Relaxed structures: P-31c Ti3O(10-11) on P4/mbm RbAlF4(001)

2 cells of Ti3O(10-11) on 4 of RbAlF4(001), with [1-210] along [100]; the film is strained by −1.0% and −2.9% in the plane and +1.7% along its normal. The learned potential PET-MAD placed the film on the substrate, for up to three pairs of terminations. DFT then relaxed up to 6 Å on each side of the interface, with the rest of the substrate held and the rest of the film rigid, and the same atoms of each slab alone.

The interface (24 Al, 96 F, 24 O, 24 Rb and 72 Ti atoms), relaxed in r2SCAN+rVV10:
240
Lattice="5.0745 0 0 0 20.298 0 0 0 46.08" pbc="T T F"
Rb 5.069 2.533 6.899
Rb 5.069 7.608 6.899
Rb 5.069 12.682 6.899
Rb 5.069 17.757 6.899
F 2.532 2.54 7.697
F 5.064 5.07 7.697
F 2.532 7.615 7.697
F 5.064 10.145 7.697
F 2.532 12.689 7.697
F 5.064 15.219 7.697
F 2.532 17.764 7.697
F 5.064 20.294 7.697
Al 5.068 -0.001 9.466
F 1.499 1.03 9.465
F 4.051 1.52 9.461
Al 2.531 2.537 9.466
F 1.009 3.552 9.464
F 3.562 4.043 9.476
Al 5.068 5.074 9.466
F 1.499 6.105 9.465
F 4.051 6.595 9.461
Al 2.531 7.612 9.466
F 1.009 8.627 9.464
F 3.562 9.117 9.476
Al 5.068 10.148 9.466
F 1.499 11.18 9.465
F 4.051 11.669 9.461
Al 2.531 12.686 9.466
F 1.009 13.701 9.464
F 3.562 14.192 9.476
Al 5.068 15.223 9.466
F 1.499 16.254 9.465
F 4.051 16.743 9.461
Al 2.531 17.761 9.466
F 1.009 18.776 9.464
F 3.562 19.266 9.476
F 5.071 0.003 11.227
F 2.53 2.534 11.228
F 5.071 5.077 11.227
F 2.53 7.608 11.228
F 5.071 10.152 11.227
F 2.53 12.683 11.228
F 5.071 15.226 11.227
F 2.53 17.757 11.228
Rb 2.537 0 12.614
Rb 0 2.537 12.614
Rb 2.537 5.074 12.614
Rb 0 7.612 12.614
Rb 2.537 10.149 12.614
Rb 0 12.686 12.614
Rb 2.537 15.223 12.614
Rb 0 17.761 12.614
F 0 0 13.968
F 2.537 2.537 13.968
F 0 5.074 13.968
F 2.537 7.612 13.968
F 0 10.149 13.968
F 2.537 12.686 13.968
F 0 15.223 13.968
F 2.537 17.761 13.968
Al 0 0 15.731
F 1.515 1.022 15.731
F 4.053 1.515 15.731
Al 2.537 2.537 15.731
F 1.022 3.559 15.731
F 3.559 4.053 15.731
Al 0 5.074 15.731
F 1.515 6.096 15.731
F 4.053 6.59 15.731
Al 2.537 7.612 15.731
F 1.022 8.634 15.731
F 3.559 9.127 15.731
Al 0 10.149 15.731
F 1.515 11.171 15.731
F 4.053 11.664 15.731
Al 2.537 12.686 15.731
F 1.022 13.708 15.731
F 3.559 14.201 15.731
Al 0 15.223 15.731
F 1.515 16.245 15.731
F 4.053 16.739 15.731
Al 2.537 17.761 15.731
F 1.022 18.783 15.731
F 3.559 19.276 15.731
F 0 0 17.493
F 2.537 2.537 17.493
F 0 5.074 17.493
F 2.537 7.612 17.493
F 0 10.149 17.493
F 2.537 12.686 17.493
F 0 15.223 17.493
F 2.537 17.761 17.493
Rb 2.537 0 18.847
Rb 0 2.537 18.847
Rb 2.537 5.074 18.847
Rb 0 7.612 18.847
Rb 2.537 10.149 18.847
Rb 0 12.686 18.847
Rb 2.537 15.223 18.847
Rb 0 17.761 18.847
F 2.498 2.58 20.221
F 2.627 7.599 20.157
F 2.526 12.693 20.18
F 2.407 17.756 20.179
F 4.975 10.439 20.325
F 0.18 0.22 20.351
F 4.913 4.784 20.395
F 0.083 14.923 20.356
F 1.034 8.697 21.711
F 4.023 16.668 21.723
F 1.461 6.093 21.781
F 3.596 19.262 21.767
Al 2.533 2.548 21.929
Al 2.506 7.598 21.934
F 3.554 9.124 21.938
Al 2.517 12.696 21.883
F 3.983 6.51 21.983
F 1.495 16.241 21.98
Al 2.551 17.75 21.957
F 1.082 18.86 22.037
F 3.974 1.53 22.074
Al 5.073 5.069 22.14
Al 5.054 10.13 22.062
F 1.472 11.278 22.119
F 3.57 14.091 22.144
Al 5.07 15.234 22.102
Al 5.054 20.295 22.097
F 1.106 3.553 22.219
F 3.886 11.657 22.323
F 1.147 13.707 22.343
F 1.534 1.14 22.353
F 3.543 3.931 22.392
F 2.385 7.639 23.645
F 2.688 17.723 23.67
F 0.144 5.227 23.843
F 0.104 9.98 23.762
F 4.923 15.386 23.8
F 4.858 20.22 23.798
Rb 2.703 10.13 24.825
Rb 2.218 20.09 24.983
Rb 2.743 5.324 25.099
Rb 2.218 15.344 25.167
F 3.262 2.525 25.598
F 1.249 12.685 25.639
Ti 0.845 12.34 27.447
Ti 3.349 2.216 27.458
Ti 1.486 9.566 28
Ti 4.097 19.738 27.973
O 2.464 0.545 28.213
O 4.969 10.704 28.236
Ti 0.74 6.984 28.279
Ti 3.344 17.148 28.28
Ti 1.434 4.086 28.581
Ti 4.016 14.24 28.567
Ti 0.748 1.547 28.812
Ti 3.271 11.695 28.814
O 4.907 5.352 28.913
O 2.412 15.504 28.876
Ti 4.095 8.992 29.065
Ti 1.597 19.147 29.07
Ti 3.205 6.362 29.47
Ti 0.711 16.508 29.457
Ti 4.058 3.613 29.73
O 2.395 10.042 29.723
Ti 1.546 13.764 29.715
O 4.952 20.189 29.721
Ti 3.277 1.05 30.156
Ti 0.727 11.204 30.157
O 2.39 4.664 30.326
O 4.953 14.817 30.318
Ti 1.53 8.351 30.515
Ti 4.093 18.499 30.508
Ti 0.706 5.766 30.822
Ti 3.27 15.921 30.809
Ti 1.497 2.972 31.185
Ti 4.045 13.128 31.179
Ti 0.705 0.375 31.529
Ti 3.233 10.527 31.529
Ti 4.034 7.685 31.871
Ti 1.504 17.831 31.871
Ti 3.204 5.142 32.211
Ti 0.68 15.29 32.204
O 2.368 8.823 32.377
O 4.912 18.97 32.377
Ti 4.029 2.317 32.548
Ti 1.494 12.467 32.548
Ti 0.687 9.912 32.942
Ti 3.228 20.059 32.938
O 2.362 3.443 33.054
O 4.901 13.594 33.053
Ti 1.485 7.113 33.166
Ti 4.022 17.262 33.166
Ti 0.687 4.53 33.629
Ti 3.224 14.679 33.629
O 4.888 8.208 33.739
O 2.351 18.357 33.739
Ti 1.486 1.737 33.85
Ti 4.023 11.886 33.85
Ti 3.206 9.324 34.228
Ti 0.669 19.473 34.228
O 4.869 2.834 34.394
O 2.332 12.983 34.394
Ti 4.049 6.51 34.58
Ti 1.512 16.659 34.58
Ti 3.209 3.96 34.914
Ti 0.672 14.109 34.914
Ti 4.045 1.129 35.237
Ti 1.508 11.277 35.237
Ti 0.663 8.691 35.597
Ti 3.2 18.84 35.597
Ti 1.475 5.869 35.954
Ti 4.012 16.018 35.954
Ti 0.614 3.306 36.277
Ti 3.151 13.455 36.277
O 4.888 6.99 36.457
O 2.351 17.139 36.457
Ti 1.451 0.468 36.583
Ti 3.988 10.616 36.583
Ti 3.207 8.026 37.037
Ti 0.669 18.174 37.037
O 4.849 1.606 37.077
O 2.311 11.755 37.077
Ti 4.005 5.299 37.275
Ti 1.468 15.448 37.275
Ti 3.122 2.68 37.644
Ti 0.585 12.829 37.644
O 2.336 6.305 37.856
Ti 1.439 10.082 37.911
O 4.873 16.454 37.856
Ti 3.976 20.23 37.911
Ti 0.748 7.504 38.21
Ti 3.285 17.652 38.21
O 2.319 0.936 38.537
O 4.856 11.085 38.537
Ti 1.398 4.686 38.551
Ti 3.935 14.835 38.551
Ti 0.694 2.049 38.802
Ti 3.231 12.197 38.802
Ti 3.9 9.458 39.173
Ti 1.363 19.607 39.173

The strained slab of P-31c Ti3O(10-11) alone (24 O and 72 Ti atoms), relaxed in r2SCAN+rVV10:
96
Lattice="5.0745 0 0 0 20.298 0 0 0 25.6" pbc="T T F"
Ti 3.389 2.244 7.011
Ti 0.852 12.393 7.011
Ti 1.527 9.606 7.348
Ti 4.064 19.755 7.348
O 2.443 0.569 7.652
Ti 0.751 7.001 7.668
O 4.98 10.718 7.652
Ti 3.288 17.149 7.667
Ti 1.425 4.103 7.973
Ti 3.962 14.252 7.973
Ti 0.722 1.567 8.224
Ti 3.259 11.716 8.224
O 4.904 5.372 8.319
O 2.367 15.521 8.319
Ti 4.126 9.014 8.499
Ti 1.59 19.163 8.5
Ti 3.206 6.382 8.873
Ti 0.669 16.531 8.873
Ti 4.048 3.631 9.149
O 2.402 10.052 9.115
Ti 1.511 13.78 9.149
O 4.94 20.201 9.114
Ti 3.266 1.056 9.577
Ti 0.729 11.206 9.577
O 2.378 4.684 9.72
O 4.915 14.833 9.72
Ti 1.538 8.368 9.903
Ti 4.076 18.517 9.902
Ti 0.7 5.793 10.225
Ti 3.237 15.942 10.225
Ti 1.478 2.994 10.594
Ti 4.015 13.143 10.594
Ti 0.681 0.394 10.938
Ti 3.218 10.543 10.938
Ti 4.019 7.7 11.278
Ti 1.482 17.849 11.278
Ti 3.193 5.155 11.615
Ti 0.655 15.304 11.615
O 2.354 8.836 11.781
O 4.891 18.985 11.781
Ti 4.012 2.333 11.96
Ti 1.475 12.483 11.96
Ti 0.672 9.925 12.343
Ti 3.21 20.074 12.343
O 2.346 3.459 12.461
O 4.883 13.608 12.461
Ti 1.469 7.128 12.572
Ti 4.006 17.277 12.572
Ti 0.671 4.545 13.035
Ti 3.208 14.694 13.035
O 4.872 8.223 13.146
O 2.335 18.372 13.146
Ti 1.47 1.752 13.257
Ti 4.007 11.901 13.257
Ti 3.19 9.339 13.635
Ti 0.653 19.488 13.635
O 4.853 2.849 13.8
O 2.315 12.998 13.8
Ti 4.033 6.525 13.987
Ti 1.496 16.674 13.987
Ti 3.193 3.975 14.321
Ti 0.655 14.124 14.321
Ti 4.029 1.144 14.644
Ti 1.492 11.293 14.644
Ti 0.646 8.707 15.003
Ti 3.184 18.855 15.003
Ti 1.459 5.884 15.361
Ti 3.996 16.033 15.361
Ti 0.598 3.321 15.683
Ti 3.135 13.47 15.683
O 4.872 7.005 15.863
O 2.335 17.154 15.863
Ti 1.435 0.483 15.99
Ti 3.972 10.632 15.99
Ti 3.191 8.041 16.444
Ti 0.653 18.19 16.444
O 4.832 1.621 16.484
O 2.295 11.77 16.484
Ti 3.989 5.314 16.682
Ti 1.451 15.463 16.682
Ti 3.106 2.695 17.051
Ti 0.569 12.844 17.051
O 2.32 6.321 17.262
Ti 1.423 10.097 17.317
O 4.857 16.469 17.262
Ti 3.96 20.246 17.317
Ti 0.732 7.519 17.617
Ti 3.269 17.668 17.617
O 2.303 0.951 17.944
O 4.84 11.1 17.944
Ti 1.381 4.701 17.957
Ti 3.919 14.85 17.957
Ti 0.678 2.064 18.209
Ti 3.215 12.213 18.209
Ti 3.884 9.473 18.579
Ti 1.347 19.622 18.579

The interface (24 Al, 96 F, 24 O, 24 Rb and 72 Ti atoms), relaxed in r2SCAN+rVV10:
240
Lattice="5.0745 0 0 0 20.298 0 0 0 46.08" pbc="T T F"
Rb 5.069 2.533 7.006
Rb 5.069 7.608 7.006
Rb 5.069 12.682 7.006
Rb 5.069 17.757 7.006
F 2.532 2.54 7.805
F 5.064 5.07 7.804
F 2.532 7.615 7.805
F 5.064 10.145 7.804
F 2.532 12.689 7.805
F 5.064 15.219 7.804
F 2.532 17.764 7.805
F 5.064 20.294 7.804
Al 5.068 -0.001 9.573
F 1.499 1.03 9.573
F 4.051 1.52 9.569
Al 2.531 2.537 9.573
F 1.009 3.552 9.572
F 3.562 4.043 9.583
Al 5.068 5.074 9.573
F 1.499 6.105 9.573
F 4.051 6.595 9.569
Al 2.531 7.612 9.573
F 1.009 8.627 9.572
F 3.562 9.117 9.583
Al 5.068 10.148 9.573
F 1.499 11.18 9.573
F 4.051 11.669 9.569
Al 2.531 12.686 9.573
F 1.009 13.701 9.572
F 3.562 14.192 9.583
Al 5.068 15.223 9.573
F 1.499 16.254 9.573
F 4.051 16.743 9.569
Al 2.531 17.761 9.573
F 1.009 18.776 9.572
F 3.562 19.266 9.583
F 5.071 0.003 11.335
F 2.53 2.534 11.336
F 5.071 5.077 11.335
F 2.53 7.608 11.336
F 5.071 10.152 11.335
F 2.53 12.683 11.336
F 5.071 15.226 11.335
F 2.53 17.757 11.336
Rb 2.537 0 12.722
Rb 0 2.537 12.722
Rb 2.537 5.074 12.722
Rb 0 7.612 12.722
Rb 2.537 10.149 12.722
Rb 0 12.686 12.722
Rb 2.537 15.223 12.722
Rb 0 17.761 12.722
F 0 0 14.076
F 2.537 2.537 14.076
F 0 5.074 14.076
F 2.537 7.612 14.076
F 0 10.149 14.076
F 2.537 12.686 14.076
F 0 15.223 14.076
F 2.537 17.761 14.076
Al 0 0 15.839
F 1.515 1.022 15.839
F 4.053 1.515 15.839
Al 2.537 2.537 15.839
F 1.022 3.559 15.839
F 3.559 4.053 15.839
Al 0 5.074 15.839
F 1.515 6.096 15.839
F 4.053 6.59 15.839
Al 2.537 7.612 15.839
F 1.022 8.634 15.839
F 3.559 9.127 15.839
Al 0 10.149 15.839
F 1.515 11.171 15.839
F 4.053 11.664 15.839
Al 2.537 12.686 15.839
F 1.022 13.708 15.839
F 3.559 14.201 15.839
Al 0 15.223 15.839
F 1.515 16.245 15.839
F 4.053 16.739 15.839
Al 2.537 17.761 15.839
F 1.022 18.783 15.839
F 3.559 19.276 15.839
F 0 0 17.601
F 2.537 2.537 17.601
F 0 5.074 17.601
F 2.537 7.612 17.601
F 0 10.149 17.601
F 2.537 12.686 17.601
F 0 15.223 17.601
F 2.537 17.761 17.601
Rb 2.537 0 18.955
Rb 0 2.537 18.955
Rb 2.537 5.074 18.955
Rb 0 7.612 18.955
Rb 2.537 10.149 18.955
Rb 0 12.686 18.955
Rb 2.537 15.223 18.955
Rb 0 17.761 18.955
F 2.445 2.435 20.272
F 0.085 5.073 20.262
F 2.478 7.62 20.291
F 0.005 10.154 20.278
F 2.585 12.766 20.274
F 2.549 17.785 20.337
F 5.046 15.534 20.474
F 0.074 19.995 20.506
F 3.549 4.037 21.847
F 4.032 1.443 21.93
F 4.035 6.587 21.931
F 1.071 13.801 21.94
Al 2.538 2.548 22.035
Al 5.051 5.08 22.029
F 3.55 9.158 22.013
Al 0.003 10.161 22.049
F 1.526 11.201 21.972
F 4.063 11.698 21.994
Al 2.552 12.693 22.042
Al 2.549 17.786 22.038
F 1.526 0.997 22.143
F 1.022 3.557 22.054
F 1.503 6.094 22.106
Al 2.537 7.623 22.059
F 1.033 8.661 22.062
F 3.577 14.254 22.088
Al 0.016 0.018 22.24
Al 0.016 15.231 22.206
F 1.521 16.366 22.308
F 3.582 19.187 22.344
F 3.939 16.762 22.458
F 1.159 18.783 22.485
F 2.664 2.606 23.765
F 4.901 5.044 23.764
F 2.611 7.626 23.806
F 0.005 10.206 23.792
F 2.501 12.693 23.78
F 0.121 15.101 23.926
F 4.993 0.159 23.961
Rb 2.315 5.109 24.734
Rb 2.547 10.15 24.754
Rb 2.72 15.127 24.82
Rb 2.425 0.293 24.992
F 2.362 17.827 25.581
Ti 2.159 17.867 27.44
Ti 4.701 7.734 27.536
Ti 4.049 5.071 27.922
O 3.073 8.621 27.967
Ti 1.389 15.214 27.981
O 0.532 18.732 27.994
Ti 4.73 2.253 28.249
Ti 2.128 12.409 28.257
O 3.112 3.38 28.482
Ti 1.49 9.712 28.455
O 0.5 13.504 28.504
Ti 4.039 19.863 28.462
Ti 2.211 6.985 28.701
Ti 4.744 17.108 28.752
Ti 1.402 4.365 29.076
Ti 3.866 14.506 29.077
O 0.533 8.106 29.306
O 3.042 18.253 29.275
Ti 2.266 1.693 29.37
Ti 4.755 11.831 29.381
Ti 3.956 9.27 29.746
Ti 1.421 19.432 29.742
O 0.557 2.704 30.001
O 3.045 12.847 30.011
Ti 4.767 6.423 30.135
Ti 2.232 16.565 30.15
Ti 3.952 3.838 30.447
Ti 1.363 13.97 30.479
Ti 4.731 1.006 30.764
Ti 2.169 11.148 30.769
Ti 1.368 8.559 31.147
Ti 3.906 18.713 31.139
Ti 2.168 5.744 31.493
Ti 4.704 15.899 31.489
Ti 1.345 3.195 31.835
Ti 3.853 13.35 31.836
O 0.491 6.873 32.005
O 3.028 17.026 32.009
Ti 2.152 0.358 32.176
Ti 4.685 10.511 32.175
Ti 3.883 7.969 32.556
Ti 1.345 18.121 32.554
O 0.481 1.495 32.658
O 3.012 11.642 32.659
Ti 4.696 5.166 32.808
Ti 2.155 15.318 32.811
Ti 3.884 2.588 33.249
Ti 1.347 12.737 33.249
O 3.011 6.266 33.359
O 0.474 16.415 33.359
Ti 2.146 9.944 33.47
Ti 4.683 20.093 33.47
Ti 1.329 7.391 33.849
Ti 3.867 17.54 33.849
O 3 0.885 34.024
O 0.463 11.034 34.024
Ti 2.159 4.565 34.167
Ti 4.696 14.714 34.167
Ti 1.334 2.002 34.518
Ti 3.871 12.151 34.518
Ti 4.703 9.338 34.882
Ti 2.166 19.487 34.882
Ti 3.828 6.763 35.234
Ti 1.291 16.912 35.234
Ti 4.666 3.938 35.565
Ti 2.128 14.087 35.565
Ti 3.85 1.359 35.912
Ti 1.313 11.508 35.912
O 2.987 5.054 36.042
O 0.45 15.203 36.042
Ti 2.116 8.678 36.237
Ti 4.653 18.827 36.237
Ti 1.278 6.106 36.603
Ti 3.815 16.255 36.603
O 0.451 9.816 36.725
O 2.988 19.965 36.725
Ti 2.102 3.342 36.802
Ti 4.639 13.491 36.802
Ti 1.278 0.736 37.336
Ti 3.816 10.885 37.336
O 0.433 4.381 37.464
O 2.97 14.53 37.464
Ti 4.634 8.163 37.575
Ti 2.096 18.312 37.575
Ti 3.821 5.546 37.907
Ti 1.284 15.695 37.907
Ti 4.459 2.766 38.192
O 2.975 9.153 38.197
Ti 1.921 12.915 38.192
O 0.438 19.302 38.197
Ti 3.893 0.111 38.463
Ti 1.355 10.26 38.463
Ti 2.03 7.48 38.824
Ti 4.567 17.629 38.824
Ti 1.546 4.698 39.113
Ti 4.083 14.847 39.113

The strained slab of P-31c Ti3O(10-11) alone (24 O and 72 Ti atoms), relaxed in r2SCAN+rVV10:
96
Lattice="5.0745 0 0 0 20.298 0 0 0 25.6" pbc="T T F"
Ti 4.696 7.753 6.991
Ti 2.16 17.902 6.991
Ti 4.013 5.082 7.338
Ti 1.476 15.231 7.338
O 3.074 8.63 7.439
O 0.537 18.778 7.439
Ti 4.727 2.273 7.688
Ti 2.189 12.422 7.688
O 3.097 3.389 7.922
Ti 1.496 9.718 7.891
O 0.56 13.538 7.922
Ti 4.034 19.867 7.891
Ti 2.227 6.99 8.174
Ti 4.764 17.139 8.174
Ti 1.386 4.375 8.52
Ti 3.924 14.525 8.52
Ti 2.267 1.717 8.836
O 0.542 8.121 8.754
Ti 4.804 11.866 8.836
O 3.08 18.27 8.754
Ti 3.968 9.295 9.196
Ti 1.431 19.444 9.196
O 0.545 2.721 9.448
O 3.083 12.87 9.448
Ti 4.774 6.435 9.574
Ti 2.237 16.584 9.574
Ti 3.941 3.856 9.886
Ti 1.404 14.005 9.886
Ti 4.728 1.024 10.204
Ti 2.191 11.172 10.204
Ti 1.371 8.582 10.595
Ti 3.909 18.73 10.594
Ti 2.167 5.76 10.94
Ti 4.705 15.908 10.94
Ti 1.339 3.213 11.279
Ti 3.876 13.362 11.279
O 0.492 6.891 11.448
O 3.03 17.04 11.448
Ti 2.153 0.376 11.624
Ti 4.691 10.525 11.624
Ti 3.886 7.985 11.997
Ti 1.349 18.134 11.997
O 0.481 1.512 12.1
O 3.018 11.661 12.1
Ti 4.698 5.183 12.251
Ti 2.161 15.332 12.251
Ti 3.889 2.605 12.692
Ti 1.352 12.754 12.692
O 3.016 6.282 12.803
O 0.479 16.431 12.803
Ti 2.151 9.961 12.913
Ti 4.688 20.11 12.913
Ti 1.334 7.408 13.293
Ti 3.871 17.557 13.293
O 3.005 0.902 13.467
O 0.467 11.051 13.467
Ti 2.164 4.582 13.611
Ti 4.701 14.731 13.611
Ti 1.339 2.019 13.962
Ti 3.876 12.168 13.962
Ti 4.708 9.354 14.326
Ti 2.171 19.503 14.326
Ti 3.833 6.78 14.677
Ti 1.296 16.929 14.677
Ti 4.67 3.955 15.009
Ti 2.133 14.104 15.009
Ti 3.854 1.376 15.355
Ti 1.317 11.525 15.355
O 2.991 5.071 15.486
O 0.454 15.22 15.486
Ti 2.121 8.695 15.681
Ti 4.658 18.844 15.681
Ti 1.283 6.122 16.047
Ti 3.82 16.271 16.047
Ti 2.107 3.359 16.245
O 0.456 9.833 16.168
Ti 4.644 13.508 16.245
O 2.993 19.982 16.168
Ti 1.283 0.753 16.779
Ti 3.82 10.902 16.779
O 0.437 4.398 16.907
O 2.975 14.547 16.907
Ti 4.638 8.18 17.018
Ti 2.101 18.329 17.018
Ti 3.826 5.563 17.351
Ti 1.289 15.712 17.351
Ti 4.463 2.783 17.635
O 2.98 9.17 17.641
Ti 1.926 12.931 17.635
O 0.442 19.319 17.641
Ti 3.897 0.128 17.907
Ti 1.36 10.277 17.907
Ti 2.034 7.497 18.267
Ti 4.572 17.646 18.267
Ti 1.551 4.715 18.556
Ti 4.088 14.864 18.556

The interface (24 Al, 96 F, 24 O, 24 Rb and 72 Ti atoms), relaxed in r2SCAN+rVV10:
240
Lattice="5.0745 0 0 0 20.298 0 0 0 46.08" pbc="T T F"
Rb 5.069 2.533 6.987
Rb 5.069 7.608 6.987
Rb 5.069 12.682 6.987
Rb 5.069 17.757 6.987
F 2.532 2.54 7.786
F 5.064 5.07 7.785
F 2.532 7.615 7.786
F 5.064 10.145 7.785
F 2.532 12.689 7.786
F 5.064 15.219 7.785
F 2.532 17.764 7.786
F 5.064 20.294 7.785
Al 5.068 -0.001 9.554
F 1.499 1.03 9.554
F 4.051 1.52 9.55
Al 2.531 2.537 9.554
F 1.009 3.552 9.553
F 3.562 4.043 9.564
Al 5.068 5.074 9.554
F 1.499 6.105 9.554
F 4.051 6.595 9.55
Al 2.531 7.612 9.554
F 1.009 8.627 9.553
F 3.562 9.117 9.564
Al 5.068 10.148 9.554
F 1.499 11.18 9.554
F 4.051 11.669 9.55
Al 2.531 12.686 9.554
F 1.009 13.701 9.553
F 3.562 14.192 9.564
Al 5.068 15.223 9.554
F 1.499 16.254 9.554
F 4.051 16.743 9.55
Al 2.531 17.761 9.554
F 1.009 18.776 9.553
F 3.562 19.266 9.564
F 5.071 0.003 11.316
F 2.53 2.534 11.317
F 5.071 5.077 11.316
F 2.53 7.608 11.317
F 5.071 10.152 11.316
F 2.53 12.683 11.317
F 5.071 15.226 11.316
F 2.53 17.757 11.317
Rb 2.537 0 12.703
Rb 0 2.537 12.703
Rb 2.537 5.074 12.703
Rb 0 7.612 12.703
Rb 2.537 10.149 12.703
Rb 0 12.686 12.703
Rb 2.537 15.223 12.703
Rb 0 17.761 12.703
F 0 0 14.057
F 2.537 2.537 14.057
F 0 5.074 14.057
F 2.537 7.612 14.057
F 0 10.149 14.057
F 2.537 12.686 14.057
F 0 15.223 14.057
F 2.537 17.761 14.057
Al 0 0 15.82
F 1.515 1.022 15.82
F 4.053 1.515 15.82
Al 2.537 2.537 15.82
F 1.022 3.559 15.82
F 3.559 4.053 15.82
Al 0 5.074 15.82
F 1.515 6.096 15.82
F 4.053 6.59 15.82
Al 2.537 7.612 15.82
F 1.022 8.634 15.82
F 3.559 9.127 15.82
Al 0 10.149 15.82
F 1.515 11.171 15.82
F 4.053 11.664 15.82
Al 2.537 12.686 15.82
F 1.022 13.708 15.82
F 3.559 14.201 15.82
Al 0 15.223 15.82
F 1.515 16.245 15.82
F 4.053 16.739 15.82
Al 2.537 17.761 15.82
F 1.022 18.783 15.82
F 3.559 19.276 15.82
F 0 0 17.582
F 2.537 2.537 17.582
F 0 5.074 17.582
F 2.537 7.612 17.582
F 0 10.149 17.582
F 2.537 12.686 17.582
F 0 15.223 17.582
F 2.537 17.761 17.582
Rb 2.537 0 18.936
Rb 0 2.537 18.936
Rb 2.537 5.074 18.936
Rb 0 7.612 18.936
Rb 2.537 10.149 18.936
Rb 0 12.686 18.936
Rb 2.537 15.223 18.936
Rb 0 17.761 18.936
F 0.077 15.184 20.246
F 0.01 0.004 20.253
F 2.584 2.618 20.25
F 2.557 7.636 20.312
F 2.444 12.601 20.267
F 2.467 17.773 20.258
F 5.039 5.39 20.453
F 0.053 9.838 20.483
F 1.066 3.65 21.907
F 4.029 11.587 21.914
F 3.543 14.179 21.872
F 4.033 16.73 21.877
Al 0 0.013 22.024
F 1.523 1.054 21.95
F 4.058 1.549 21.966
Al 2.549 2.547 22.02
Al 2.547 7.631 22.011
Al 2.533 12.687 22.035
Al 5.047 15.224 22.013
Al 2.536 17.766 22.025
F 1.036 18.811 22.045
F 3.551 19.303 21.977
F 3.575 4.107 22.066
F 1.525 11.134 22.102
F 1.02 13.702 22.07
F 1.499 16.24 22.065
Al 0.016 5.078 22.185
Al 0.013 10.163 22.218
F 1.523 6.211 22.28
F 3.575 9.032 22.338
F 3.937 6.612 22.446
F 1.154 8.625 22.451
F 4.897 15.229 23.749
F 5.066 0.062 23.764
F 2.496 2.552 23.757
F 2.65 12.708 23.769
F 2.627 17.754 23.766
F 0.132 4.943 23.903
F 5.008 10.305 23.937
Rb 2.305 15.252 24.704
Rb 2.528 20.276 24.695
Rb 2.742 4.982 24.825
Rb 2.445 10.335 24.971
F 2.016 7.619 25.636
Ti 2.021 7.522 27.495
Ti 4.489 17.666 27.597
Ti 3.971 14.904 27.934
Ti 1.313 4.743 27.997
Ti 2.055 1.92 28.256
Ti 4.656 12.072 28.252
O 0.428 3.022 28.54
Ti 4.029 9.397 28.547
O 3.042 13.195 28.512
Ti 1.474 19.564 28.559
Ti 4.635 6.643 28.823
Ti 2.152 16.8 28.801
Ti 3.79 4.024 29.111
Ti 1.33 14.173 29.111
Ti 4.641 1.329 29.348
O 2.957 7.809 29.303
O 0.461 17.95 29.302
Ti 2.158 11.492 29.353
Ti 1.295 8.871 29.904
Ti 3.843 19.008 29.902
O 2.946 2.369 30.017
O 0.458 12.526 30.01
Ti 2.123 6.09 30.139
Ti 4.685 16.24 30.125
Ti 1.277 3.5 30.502
Ti 3.865 13.665 30.472
O 0.439 7.156 30.692
O 2.986 17.295 30.698
Ti 2.072 0.688 30.811
Ti 4.636 10.846 30.802
Ti 3.825 8.258 31.164
Ti 1.298 18.399 31.172
Ti 4.647 5.44 31.493
Ti 2.125 15.587 31.495
Ti 3.781 2.863 31.836
Ti 1.271 13.007 31.835
Ti 4.603 0.043 32.207
Ti 2.07 10.192 32.208
Ti 1.251 7.638 32.565
Ti 3.796 17.784 32.565
O 2.933 1.165 32.696
O 0.399 11.316 32.694
Ti 2.069 4.801 32.883
Ti 4.612 14.946 32.884
Ti 1.269 2.252 33.273
Ti 3.806 12.402 33.273
O 0.405 5.931 33.381
O 2.943 16.08 33.381
Ti 4.604 9.604 33.492
Ti 2.067 19.753 33.492
Ti 3.806 7.02 33.955
Ti 1.268 17.169 33.955
O 0.385 0.553 34.054
O 2.922 10.702 34.054
Ti 4.592 4.224 34.18
Ti 2.055 14.373 34.18
Ti 3.786 1.675 34.555
Ti 1.249 11.824 34.555
O 2.906 5.323 34.721
O 0.368 15.472 34.721
Ti 2.091 8.997 34.893
Ti 4.628 19.146 34.893
Ti 1.251 6.453 35.233
Ti 3.788 16.602 35.233
Ti 2.068 3.628 35.577
Ti 4.605 13.777 35.577
Ti 1.204 1.047 35.94
Ti 3.741 11.196 35.94
Ti 4.577 8.352 36.276
Ti 2.039 18.501 36.276
Ti 3.711 5.783 36.597
Ti 1.174 15.932 36.597
O 2.9 9.485 36.742
O 0.363 19.634 36.742
Ti 4.524 2.948 36.974
Ti 1.986 13.097 36.974
Ti 3.721 0.383 37.282
Ti 1.184 10.532 37.282
O 2.863 4.083 37.452
O 0.326 14.232 37.452
Ti 2.025 7.829 37.596
Ti 4.563 17.978 37.596
Ti 1.182 5.241 37.961
Ti 3.719 15.389 37.961
Ti 1.869 2.447 38.223
O 0.38 8.825 38.23
Ti 4.406 12.596 38.223
O 2.917 18.974 38.23
Ti 3.836 9.921 38.473
Ti 1.298 20.07 38.473
O 0.368 3.554 38.775
O 2.906 13.704 38.775
Ti 4.488 7.178 38.871
Ti 1.951 17.327 38.871
Ti 3.847 4.525 39.135
Ti 1.31 14.674 39.135
